Relaxed structures: LuAt3

In LuAt3, a fraction x of the Lu atoms was replaced by Y. Every composition used one cell of 8 atoms with 2 of these sites, and the atoms and the lattice relaxed.

YLuAt6 (Amm2), relaxed in rVV10 (doubtful: two programs disagree under rVV10):
{"group": "Amm2", "cell": {"a": 11.244, "b": 4.135, "c": 14.198}, "sites": [["At", "2a", 0, 0, 0.3969], ["At", "2b", 0.5, 0, 0.5996], ["At", "4c", 0.1759, 0, 0.1351], ["At", "4c", 0.3218, 0, 0.8669], ["Lu", "2a", 0, 0, 0.731], ["Y", "2b", 0.5, 0, 0.2687]]}
